Relaxed crystal structures

CsNaPdBi2 (Cmcm), relaxed in r2SCAN+rVV10:
{"group": "Cmcm", "cell": {"a": 7.524, "b": 13.813, "c": 6.352}, "sites": [["Cs", "4c", 0, 0.3937, 0.25], ["Na", "4c", 0, 0.819, 0.25], ["Pd", "4a", 0, 0, 0], ["Bi", "8g", 0.1965, 0.1222, 0.25]]}

Cs3Au(N3)2 (P4/nbm), relaxed in r2SCAN+rVV10:
{"group": "P4/nbm", "origin": 1, "cell": {"a": 6.301, "c": 12.222}, "sites": [["Cs", "2a", 0, 0, 0], ["Cs", "4g", 0, 0, 0.3359], ["Au", "2d", 0, 0.5, 0.5], ["N", "4h", 0, 0.5, 0.1685], ["N", "8m", 0.1322, 0.6322, 0.1685]]}

Cs4Au3NH2 (Amm2), relaxed in r2SCAN+rVV10:
{"group": "Amm2", "cell": {"a": 17.277, "b": 5.755, "c": 5.686}, "sites": [["N", "2a", 0, 0, -0.01], ["H", "4d", 0, 0.1367, 0.1056], ["Cs", "4c", 0.1192, 0, 0.5383], ["Cs", "4c", 0.374, 0, 0.5351], ["Au", "4c", 0.2479, 0, 0.035], ["Au", "2b", 0.5, 0, 0.0352]]}

Cs4Au3PH2 (Amm2), relaxed in r2SCAN+rVV10:
{"group": "Amm2", "cell": {"a": 17.508, "b": 5.932, "c": 5.914}, "sites": [["P", "2a", 0, 0, -0.03], ["H", "4d", 0, 0.1738, 0.1381], ["Cs", "4c", 0.1383, 0, 0.4754], ["Cs", "4c", 0.3804, 0, 0.475], ["Au", "4c", 0.261, 0, -0.0251], ["Au", "2b", 0.5, 0, -0.025]]}

Cs3Rb3Au2(N3)4 (P2/m), relaxed in r2SCAN+rVV10:
{"group": "P2/m", "cell": {"a": 3.897, "b": 3.921, "c": 30.061, "beta": 88.87}, "sites": [["Rb", "1a", 0, 0, 0], ["Rb", "2m", -0.0222, 0, 0.1414], ["Cs", "2m", 0.7402, 0, 0.3169], ["Cs", "1g", 0.5, 0, 0.5], ["Au", "2n", 0.4892, 0.5, 0.0689], ["N", "2n", 0.3644, 0.5, 0.2256], ["N", "2n", 0.2392, 0.5, 0.2616], ["N", "2n", 0.4894, 0.5, 0.1896], ["N", "2n", 0.1202, 0.5, 0.4085], ["N", "2n", 0.9999, 0.5, 0.4447], ["N", "2n", 0.2405, 0.5, 0.3723]]}

CsRb2Au(N3)2 (P4/nbm), relaxed in r2SCAN+rVV10:
{"group": "P4/nbm", "origin": 1, "cell": {"a": 6.15, "c": 11.843}, "sites": [["Cs", "2a", 0, 0, 0], ["Rb", "4g", 0, 0, 0.3373], ["Au", "2d", 0, 0.5, 0.5], ["N", "4h", 0, 0.5, 0.1796], ["N", "8m", 0.1353, 0.6353, 0.1795]]}

Cs2RbAu(N3)2 (C2/m), relaxed in r2SCAN+rVV10:
{"group": "C2/m", "cell": {"a": 5.621, "b": 5.637, "c": 28.762, "beta": 100.62}, "sites": [["Rb", "2a", 0, 0, 0], ["Rb", "2c", 0, 0, 0.5], ["Cs", "4i", 0.143, 0, 0.152], ["Cs", "4i", 0.0704, 0, 0.3288], ["Au", "4i", 0.5672, 0, 0.0711], ["N", "4i", 0.7152, 0, 0.2083], ["N", "4i", 0.6068, 0, 0.2396], ["N", "4i", 0.4982, 0, 0.2709], ["N", "4i", 0.6464, 0, 0.3873], ["N", "4i", 0.527, 0, 0.417], ["N", "4i", 0.4065, 0, 0.4464]]}

Cs3Rb3Au2(N3)4 (C2/m), relaxed in r2SCAN+rVV10:
{"group": "C2/m", "cell": {"a": 5.57, "b": 5.595, "c": 28.745, "beta": 100.68}, "sites": [["Rb", "2a", 0, 0, 0], ["Cs", "2c", 0, 0, 0.5], ["Rb", "4i", 0.1435, 0, 0.149], ["Cs", "4i", 0.0674, 0, 0.3195], ["Au", "4i", 0.5692, 0, 0.0726], ["N", "4i", 0.7205, 0, 0.1993], ["N", "4i", 0.6068, 0, 0.23], ["N", "4i", 0.4931, 0, 0.2607], ["N", "4i", 0.6395, 0, 0.3779], ["N", "4i", 0.5337, 0, 0.4097], ["N", "4i", 0.428, 0, 0.4416]]}
